Relaxed surfaces of ZrGa2 (Cmmm)

Miller indices refer to the conventional cell with roughly a = 12.9 Å, b = 4.0 Å, c = 4.1 Å. A slab's termination, or an adsorbate's site, needn't be the most stable one. Unless it was free, the lattice is the bulk crystal's, which may come from another functional.

A (311) slab (20 Ga and 10 Zr atoms), relaxed in r2SCAN:
30
Lattice="5.7366 0 0 -1.5938 7.7601 0 0 0 24.7919" pbc="T T F"
Ga 1.521 4.624 7.361
Ga 0.197 2.01 7.453
Ga 4.516 4.442 7.489
Ga 2.793 7.359 7.627
Zr -0.047 7.013 7.657
Zr 3.009 2.137 7.856
Ga 3.076 0.27 9.948
Zr 2.961 5.429 9.875
Ga 1.502 3.043 9.956
Ga 4.451 3.03 10.018
Zr 0.184 0.578 10.134
Ga 0.098 5.676 10.085
Zr 0.213 3.823 12.288
Ga -1.271 6.442 12.326
Ga 1.7 1.408 12.396
Ga 4.569 1.408 12.396
Ga 3.077 4.134 12.466
Zr 1.594 6.753 12.504
Zr 3.217 2.238 14.658
Ga 1.708 4.9 14.707
Ga 0.324 2.545 14.844
Ga 0.305 7.533 14.836
Ga 3.092 7.546 14.774
Zr 4.583 5.147 14.917
Zr 0.392 0.678 16.936
Zr 1.854 3.563 17.135
Ga 4.75 3.217 17.165
Ga 3.204 0.806 17.339
Ga 3.027 6.134 17.303
Ga 0.285 5.952 17.43

A (511) slab (24 Ga and 12 Zr atoms), relaxed in r2SCAN:
36
Lattice="5.7366 0 0 1.1681 9.648 0 0 0 26.1102" pbc="T T F"
Ga 1.522 6.371 7.623
Zr 4.372 6.29 7.93
Ga 2.867 8.739 8.068
Ga 5.809 8.658 8.108
Zr 0.191 1.35 8.91
Ga 3.017 1.646 8.913
Ga 4.532 3.899 9.355
Zr 1.632 4.174 9.661
Ga 2.917 6.585 10.176
Ga 5.87 6.586 10.187
Zr 4.333 8.92 10.678
Ga 1.476 9.097 10.919
Ga 1.707 1.808 11.347
Zr 4.559 2.012 11.619
Ga 5.899 4.405 12.046
Ga 3.053 4.383 12.087
Zr 1.592 6.755 12.601
Ga 4.458 7.014 12.837
Ga 5.847 9.293 13.273
Zr 2.977 9.551 13.509
Ga 0.348 2.275 14.023
Ga 3.238 2.253 14.065
Zr 4.578 4.646 14.491
Ga 1.693 4.85 14.763
Ga 3.093 7.209 15.192
Zr 5.972 7.386 15.432
Ga 0.483 0.074 15.935
Ga 3.267 0.072 15.923
Zr 1.768 2.485 16.45
Ga 4.605 2.759 16.755
Ga 6.12 5.013 17.198
Zr 3.21 5.308 17.201
Ga 1.701 7.568 18.042
Ga 4.496 7.648 18.003
Zr 4.766 0.368 18.18
Ga 1.878 0.287 18.487

A (110) slab (32 Ga and 16 Zr atoms), relaxed in r2SCAN:
48
Lattice="4.131 0 0 0 13.5196 0 0 0 30.216" pbc="T T F"
Ga 0 0.381 7.45
Ga 2.065 2.251 8.189
Ga 2.065 9.33 8.191
Zr 0 11.214 8.706
Zr 0 4.156 8.832
Ga 2.065 6.171 9.116
Ga 2.065 13.082 9.214
Zr 0 8.029 9.864
Zr 0 1.319 10.183
Ga 2.065 3.42 10.648
Ga 2.065 10.208 10.608
Ga 0 5.593 11.23
Ga 0 12.321 11.268
Ga 2.065 7.768 11.853
Ga 2.065 1.034 12.058
Zr 0 9.897 12.612
Zr 0 3.172 12.678
Ga 2.065 5.05 13.182
Ga 2.065 11.734 13.182
Zr 0 6.877 13.74
Zr 0 0.053 13.772
Ga 2.065 8.963 14.415
Ga 2.065 2.208 14.462
Ga 0 4.459 15.111
Ga 0 11.133 15.105
Ga 2.065 6.629 15.801
Ga 2.065 13.384 15.754
Zr 0 2.019 16.444
Zr 0 8.715 16.476
Ga 2.065 3.858 17.034
Ga 2.065 10.542 17.034
Zr 0 12.42 17.538
Zr 0 5.695 17.604
Ga 2.065 1.038 18.158
Ga 2.065 7.824 18.363
Ga 0 3.271 18.948
Ga 0 9.999 18.986
Ga 2.065 5.384 19.608
Ga 2.065 12.172 19.568
Zr 0 0.753 20.033
Zr 0 7.562 20.352
Ga 2.065 2.51 21.002
Ga 2.065 9.421 21.1
Zr 0 11.436 21.384
Zr 0 4.378 21.51
Ga 2.065 6.262 22.025
Ga 2.065 13.341 22.027
Ga 0 1.691 22.766
